Relaxed structures from a DFT study of RuAl (Pm-3m); in shear on (112) along [11-1]

They can include metastable forms, forms that only their symmetry keeps from distorting, and reference structures, such as a clean host or a free molecule. Many lattices were held, and may come from another functional.

The crystal (RuAl), relaxed in r2SCAN with its shear strain held at 1.4% and its other strains free:
{"group": "C2/m", "cell": {"a": 4.242, "b": 4.22, "c": 2.959, "beta": 90.22}, "sites": [["Al", "2d", 0, 0.5, 0.5], ["Ru", "2a", 0, 0, 0]]}

The crystal (RuAl), relaxed in r2SCAN with its shear strain held at 3.5% and its other strains free:
{"group": "C2/m", "cell": {"a": 4.282, "b": 4.227, "c": 2.928, "beta": 90.6}, "sites": [["Al", "2d", 0, 0.5, 0.5], ["Ru", "2a", 0, 0, 0]]}

The crystal (RuAl), relaxed in r2SCAN with its shear strain held at 7% and its other strains free:
{"group": "C2/m", "cell": {"a": 4.351, "b": 4.237, "c": 2.881, "beta": 91.4}, "sites": [["Al", "2d", 0, 0.5, 0.5], ["Ru", "2a", 0, 0, 0]]}

The crystal (RuAl), relaxed in r2SCAN with its shear strain held at 10.5% and its other strains free:
{"group": "C2/m", "cell": {"a": 4.422, "b": 4.244, "c": 2.841, "beta": 92.44}, "sites": [["Al", "2d", 0, 0.5, 0.5], ["Ru", "2a", 0, 0, 0]]}

The crystal (RuAl), relaxed in r2SCAN with its shear strain held at 14% and its other strains free:
{"group": "C2/m", "cell": {"a": 4.495, "b": 4.246, "c": 2.809, "beta": 93.78}, "sites": [["Al", "2d", 0, 0.5, 0.5], ["Ru", "2a", 0, 0, 0]]}

The crystal (RuAl), relaxed in r2SCAN with its shear strain held at 17.5% and its other strains free:
{"group": "C2/m", "cell": {"a": 4.571, "b": 4.244, "c": 2.787, "beta": 95.39}, "sites": [["Al", "2d", 0, 0.5, 0.5], ["Ru", "2a", 0, 0, 0]]}

The crystal (RuAl), relaxed in r2SCAN with its shear strain held at 21% and its other strains free:
{"group": "C2/m", "cell": {"a": 4.648, "b": 4.237, "c": 2.775, "beta": 97.26}, "sites": [["Al", "2d", 0, 0.5, 0.5], ["Ru", "2a", 0, 0, 0]]}

The crystal (RuAl), relaxed in r2SCAN with its shear strain held at 24.5% and its other strains free:
{"group": "C2/m", "cell": {"a": 4.727, "b": 4.227, "c": 2.773, "beta": 99.31}, "sites": [["Al", "2d", 0, 0.5, 0.5], ["Ru", "2a", 0, 0, 0]]}

The crystal (RuAl), relaxed in r2SCAN with its shear strain held at 28% and its other strains free:
{"group": "C2/m", "cell": {"a": 4.809, "b": 4.212, "c": 2.779, "beta": 101.44}, "sites": [["Al", "2d", 0, 0.5, 0.5], ["Ru", "2a", 0, 0, 0]]}

The crystal (RuAl), relaxed in r2SCAN with its shear strain held at 31.5% and its other strains free:
{"group": "C2/m", "cell": {"a": 4.892, "b": 4.193, "c": 2.794, "beta": 103.71}, "sites": [["Al", "2d", 0, 0.5, 0.5], ["Ru", "2a", 0, 0, 0]]}

The crystal (RuAl), relaxed in r2SCAN with its shear strain held at 26.46% and its other strains free:
{"group": "C2/m", "cell": {"a": 4.772, "b": 4.219, "c": 2.774, "beta": 100.46}, "sites": [["Al", "2d", 0, 0.5, 0.5], ["Ru", "2a", 0, 0, 0]]}

The crystal (RuAl), relaxed in PBEsol with its shear strain held at 1.4% and its other strains free:
{"group": "C2/m", "cell": {"a": 4.236, "b": 4.216, "c": 2.955, "beta": 90.21}, "sites": [["Al", "2d", 0, 0.5, 0.5], ["Ru", "2a", 0, 0, 0]]}

The crystal (RuAl), relaxed in PBEsol with its shear strain held at 3.5% and its other strains free:
{"group": "C2/m", "cell": {"a": 4.276, "b": 4.224, "c": 2.923, "beta": 90.57}, "sites": [["Al", "2d", 0, 0.5, 0.5], ["Ru", "2a", 0, 0, 0]]}

The crystal (RuAl), relaxed in PBEsol with its shear strain held at 7% and its other strains free:
{"group": "C2/m", "cell": {"a": 4.344, "b": 4.236, "c": 2.875, "beta": 91.34}, "sites": [["Al", "2d", 0, 0.5, 0.5], ["Ru", "2a", 0, 0, 0]]}

The crystal (RuAl), relaxed in PBEsol with its shear strain held at 10.5% and its other strains free:
{"group": "C2/m", "cell": {"a": 4.414, "b": 4.245, "c": 2.834, "beta": 92.35}, "sites": [["Al", "2d", 0, 0.5, 0.5], ["Ru", "2a", 0, 0, 0]]}

The crystal (RuAl), relaxed in PBEsol with its shear strain held at 14% and its other strains free:
{"group": "C2/m", "cell": {"a": 4.487, "b": 4.249, "c": 2.801, "beta": 93.63}, "sites": [["Al", "2d", 0, 0.5, 0.5], ["Ru", "2a", 0, 0, 0]]}

The crystal (RuAl), relaxed in PBEsol with its shear strain held at 17.5% and its other strains free:
{"group": "C2/m", "cell": {"a": 4.562, "b": 4.25, "c": 2.777, "beta": 95.19}, "sites": [["Al", "2d", 0, 0.5, 0.5], ["Ru", "2a", 0, 0, 0]]}

The crystal (RuAl), relaxed in PBEsol with its shear strain held at 21% and its other strains free:
{"group": "C2/m", "cell": {"a": 4.639, "b": 4.245, "c": 2.763, "beta": 97.0}, "sites": [["Al", "2d", 0, 0.5, 0.5], ["Ru", "2a", 0, 0, 0]]}

The crystal (RuAl), relaxed in PBEsol with its shear strain held at 24.5% and its other strains free:
{"group": "C2/m", "cell": {"a": 4.717, "b": 4.237, "c": 2.759, "beta": 99.03}, "sites": [["Al", "2d", 0, 0.5, 0.5], ["Ru", "2a", 0, 0, 0]]}

The crystal (RuAl), relaxed in PBEsol with its shear strain held at 31.5% and its other strains free:
{"group": "C2/m", "cell": {"a": 4.884, "b": 4.203, "c": 2.777, "beta": 103.33}, "sites": [["Al", "2d", 0, 0.5, 0.5], ["Ru", "2a", 0, 0, 0]]}

The crystal (RuAl), relaxed in PBEsol with its shear strain held at 28% and its other strains free:
{"group": "C2/m", "cell": {"a": 4.799, "b": 4.223, "c": 2.762, "beta": 101.09}, "sites": [["Al", "2d", 0, 0.5, 0.5], ["Ru", "2a", 0, 0, 0]]}

The crystal (RuAl), relaxed in RPBE with its shear strain held at 1.4% and its other strains free:
{"group": "C2/m", "cell": {"a": 4.298, "b": 4.277, "c": 2.998, "beta": 90.21}, "sites": [["Al", "2d", 0, 0.5, 0.5], ["Ru", "2a", 0, 0, 0]]}

The crystal (RuAl), relaxed in RPBE with its shear strain held at 3.5% and its other strains free:
{"group": "C2/m", "cell": {"a": 4.339, "b": 4.285, "c": 2.966, "beta": 90.58}, "sites": [["Al", "2d", 0, 0.5, 0.5], ["Ru", "2a", 0, 0, 0]]}

The crystal (RuAl), relaxed in RPBE with its shear strain held at 7% and its other strains free:
{"group": "C2/m", "cell": {"a": 4.408, "b": 4.296, "c": 2.918, "beta": 91.36}, "sites": [["Al", "2d", 0, 0.5, 0.5], ["Ru", "2a", 0, 0, 0]]}

The crystal (RuAl), relaxed in RPBE with its shear strain held at 10.5% and its other strains free:
{"group": "C2/m", "cell": {"a": 4.48, "b": 4.304, "c": 2.877, "beta": 92.39}, "sites": [["Al", "2d", 0, 0.5, 0.5], ["Ru", "2a", 0, 0, 0]]}

The crystal (RuAl), relaxed in RPBE with its shear strain held at 14% and its other strains free:
{"group": "C2/m", "cell": {"a": 4.554, "b": 4.307, "c": 2.844, "beta": 93.69}, "sites": [["Al", "2d", 0, 0.5, 0.5], ["Ru", "2a", 0, 0, 0]]}

The crystal (RuAl), relaxed in RPBE with its shear strain held at 17.5% and its other strains free:
{"group": "C2/m", "cell": {"a": 4.631, "b": 4.307, "c": 2.821, "beta": 95.27}, "sites": [["Al", "2d", 0, 0.5, 0.5], ["Ru", "2a", 0, 0, 0]]}

The crystal (RuAl), relaxed in RPBE with its shear strain held at 21% and its other strains free:
{"group": "C2/m", "cell": {"a": 4.71, "b": 4.301, "c": 2.809, "beta": 97.12}, "sites": [["Al", "2d", 0, 0.5, 0.5], ["Ru", "2a", 0, 0, 0]]}

The crystal (RuAl), relaxed in RPBE with its shear strain held at 24.5% and its other strains free:
{"group": "C2/m", "cell": {"a": 4.791, "b": 4.29, "c": 2.807, "beta": 99.16}, "sites": [["Al", "2d", 0, 0.5, 0.5], ["Ru", "2a", 0, 0, 0]]}

The crystal (RuAl), relaxed in RPBE with its shear strain held at 28% and its other strains free:
{"group": "C2/m", "cell": {"a": 4.876, "b": 4.274, "c": 2.814, "beta": 101.29}, "sites": [["Al", "2d", 0, 0.5, 0.5], ["Ru", "2a", 0, 0, 0]]}

The crystal (RuAl), relaxed in RPBE with its shear strain held at 31.5% and its other strains free:
{"group": "C2/m", "cell": {"a": 4.963, "b": 4.251, "c": 2.832, "beta": 103.58}, "sites": [["Al", "2d", 0, 0.5, 0.5], ["Ru", "2a", 0, 0, 0]]}

The crystal (RuAl), relaxed in RPBE with its shear strain held at 26.11% and its other strains free:
{"group": "C2/m", "cell": {"a": 4.83, "b": 4.283, "c": 2.808, "beta": 100.09}, "sites": [["Al", "2d", 0, 0.5, 0.5], ["Ru", "2a", 0, 0, 0]]}
